Relaxed crystal structures

MnSc2HfSe6 (P63/mcm), relaxed in r2SCAN+rVV10:
{"group": "P6_3/mcm", "cell": {"a": 6.507, "c": 12.936}, "sites": [["Mn", "2b", 0, 0, 0], ["Sc", "4d", "1/3", "2/3", 0], ["Hf", "2a", 0, 0, 0.25], ["Se", "12k", 0.3258, 0, 0.1209]]}

MnSc2HfSe6 (C2/m), relaxed in r2SCAN+rVV10:
{"group": "C2/m", "cell": {"a": 6.572, "b": 11.473, "c": 6.632, "beta": 109.24}, "sites": [["Mn", "2b", 0, 0.5, 0], ["Hf", "2c", 0, 0, 0.5], ["Sc", "4h", 0, 0.6659, 0.5], ["Se", "4i", 0.2496, 0, 0.2528], ["Se", "8j", 0.2523, 0.3363, 0.2528]]}

MnSc2HfSe6 (Fdd2), relaxed in r2SCAN+rVV10:
{"group": "Fdd2", "cell": {"a": 7.609, "b": 10.716, "c": 23.052}, "sites": [["Mn", "8a", 0, 0, 0.0833], ["Hf", "8a", 0, 0, 0.2555], ["Sc", "8a", 0, 0, 0.7539], ["Sc", "8a", 0, 0, 0.9212], ["Se", "16b", 0.2519, -0.0023, 0.0031], ["Se", "16b", 0.2447, 0.0005, 0.1736], ["Se", "16b", 0.251, 0.0008, 0.3365]]}

MnSc2HfSe6 (Fdd2), relaxed in r2SCAN+rVV10:
{"group": "Fdd2", "cell": {"a": 7.635, "b": 10.864, "c": 22.788}, "sites": [["Sc", "8a", 0, 0, 0.0833], ["Mn", "8a", 0, 0, 0.2489], ["Sc", "8a", 0, 0, 0.7506], ["Hf", "8a", 0, 0, 0.9171], ["Se", "16b", 0.2477, 0.0014, -0.0005], ["Se", "16b", 0.2489, 0.0042, 0.1679], ["Se", "16b", 0.2522, 0.0025, 0.3343]]}

MnSc2HfSe6 (R-3), relaxed in r2SCAN+rVV10:
{"group": "R-3", "cell": {"a": 6.593, "c": 18.773}, "sites": [["Mn", "3a", 0, 0, 0], ["Sc", "6c", 0, 0, 0.1746], ["Hf", "3b", 0, 0, 0.5], ["Se", "18f", 0.322, -0.0104, 0.0843]]}

MnSc2HfSe6 (R3), relaxed in r2SCAN+rVV10:
{"group": "R3", "cell": {"a": 6.678, "c": 18.332}, "sites": [["Mn", "3a", 0, 0, 0.35], ["Hf", "3a", 0, 0, 0.1624], ["Sc", "3a", 0, 0, 0.6589], ["Sc", "3a", 0, 0, 0.8455], ["Se", "9b", 0.315, 0.0015, 0.2527], ["Se", "9b", 0.6773, -0.0095, 0.7519]]}

MnSc2HfSe6 (I41/amd), relaxed in r2SCAN+rVV10:
{"group": "I4_1/amd", "origin": 2, "cell": {"a": 7.795, "c": 32.943}, "sites": [["Mn", "8e", 0, 0.25, 0.2044], ["Hf", "8c", 0, 0, 0], ["Sc", "16h", 0, 0.9868, 0.3341], ["Se", "16h", 0, 0.9888, 0.2508], ["Se", "16h", 0, 0.0048, 0.0798], ["Se", "16h", 0, 0.0189, 0.4153]]}

MnSc2HfSe6 (P-31c), relaxed in r2SCAN+rVV10:
{"group": "P-31c", "cell": {"a": 6.59, "c": 12.522}, "sites": [["Mn", "2c", "1/3", "2/3", 0.25], ["Hf", "2b", 0, 0, 0], ["Sc", "4f", "1/3", "2/3", -0.0116], ["Se", "12i", 0.3235, 0.3343, 0.1236]]}

MnSc2HfSe6 (P2/c), relaxed in r2SCAN+rVV10:
{"group": "P2/c", "cell": {"a": 6.341, "b": 11.351, "c": 6.565, "beta": 90.06}, "sites": [["Mn", "2f", 0.5, 0.0935, 0.25], ["Sc", "2e", 0, 0.086, 0.25], ["Hf", "2e", 0, 0.4222, 0.25], ["Sc", "2e", 0, 0.7463, 0.25], ["Se", "4g", 0.2538, 0.082, 0.5845], ["Se", "4g", 0.2428, 0.417, 0.5797], ["Se", "4g", 0.246, 0.749, 0.5853]]}

MnSc2HfSe6 (R3), relaxed in r2SCAN+rVV10:
{"group": "R3", "cell": {"a": 6.593, "c": 18.847}, "sites": [["Mn", "3a", 0, 0, 0.002], ["Sc", "3a", 0, 0, 0.1755], ["Sc", "3a", 0, 0, 0.5012], ["Hf", "3a", 0, 0, 0.8276], ["Se", "9b", 0.3274, -0.0017, 0.0855], ["Se", "9b", 0.6803, 0.0064, 0.9165]]}

MnSc2HfSe6 (P-31m), relaxed in r2SCAN+rVV10:
{"group": "P-31m", "cell": {"a": 6.559, "c": 6.339}, "sites": [["Mn", "1b", 0, 0, 0.5], ["Hf", "1a", 0, 0, 0], ["Sc", "2c", "1/3", "2/3", 0], ["Se", "6k", 0.3301, 0, 0.2476]]}

MnSc2HfSe6 (P-1), relaxed in r2SCAN+rVV10:
{"group": "P-1", "cell": {"a": 7.335, "b": 11.418, "c": 6.601, "alpha": 90.02, "beta": 90.05, "gamma": 121.77}, "sites": [["Mn", "2i", 0.5027, 0.5885, 0.253], ["Hf", "2i", -0.012, 0.0796, 0.2404], ["Sc", "2i", 0.9725, 0.4067, 0.2423], ["Sc", "2i", 0.0335, 0.7637, 0.2654], ["Se", "2i", 0.2399, 0.1645, 0.5768], ["Se", "2i", 0.2479, 0.4941, 0.578], ["Se", "2i", 0.2585, 0.8414, 0.5995], ["Se", "2i", 0.2518, 1.0079, 0.0838], ["Se", "2i", 0.254, 0.6638, 0.0958], ["Se", "2i", 0.241, 0.3326, 0.0759]]}

MnSc2HfSe6 (P-3m1), relaxed in r2SCAN+rVV10:
{"group": "P-3m1", "cell": {"a": 3.812, "c": 18.741}, "sites": [["Mn", "1a", 0, 0, 0], ["Sc", "2c", 0, 0, 0.1799], ["Hf", "1b", 0, 0, 0.5], ["Se", "2d", "1/3", "2/3", 0.0832], ["Se", "2d", "1/3", "2/3", 0.7479], ["Se", "2d", "1/3", "2/3", 0.4182]]}

MnSc2HfSe6 (P31c), relaxed in r2SCAN+rVV10:
{"group": "P31c", "cell": {"a": 6.594, "c": 12.565}, "sites": [["Mn", "2b", "1/3", "2/3", 0.25], ["Hf", "2b", "1/3", "2/3", 0.9886], ["Sc", "2b", "1/3", "2/3", 0.5104], ["Sc", "2a", 0, 0, 0.9985], ["Se", "6c", 0.3267, 0.3403, 0.1219], ["Se", "6c", 0.6621, 0.6679, 0.3752]]}

MgSc2HfSe6 (C2/m), no spin, relaxed in r2SCAN+rVV10:
{"group": "C2/m", "cell": {"a": 6.577, "b": 11.483, "c": 6.694, "beta": 109.05}, "sites": [["Mg", "2b", 0, 0.5, 0], ["Hf", "2c", 0, 0, 0.5], ["Sc", "4h", 0, 0.6663, 0.5], ["Se", "4i", 0.2505, 0, 0.2558], ["Se", "8j", 0.2534, 0.3364, 0.2557]]}

MgSc2HfSe6 (R3), no spin, relaxed in r2SCAN+rVV10:
{"group": "R3", "cell": {"a": 6.603, "c": 19.126}, "sites": [["Mg", "3a", 0, 0, 0.002], ["Sc", "3a", 0, 0, 0.1761], ["Sc", "3a", 0, 0, 0.5013], ["Hf", "3a", 0, 0, 0.8272], ["Se", "9b", 0.3271, -0.0019, 0.0869], ["Se", "9b", 0.6808, 0.0069, 0.9152]]}

MnSc2HfSe6 (C2/m), relaxed in r2SCAN+rVV10:
{"group": "C2/m", "cell": {"a": 19.827, "b": 3.803, "c": 9.038, "beta": 136.3}, "sites": [["Hf", "2a", 0, 0, 0], ["Mn", "2d", 0, 0.5, 0.5], ["Sc", "4i", 0.32, 0, 0.9681], ["Se", "4i", 0.3128, 0, 0.2596], ["Se", "4i", 0.6346, 0, 0.2461], ["Se", "4i", 0.9657, 0, 0.2382]]}
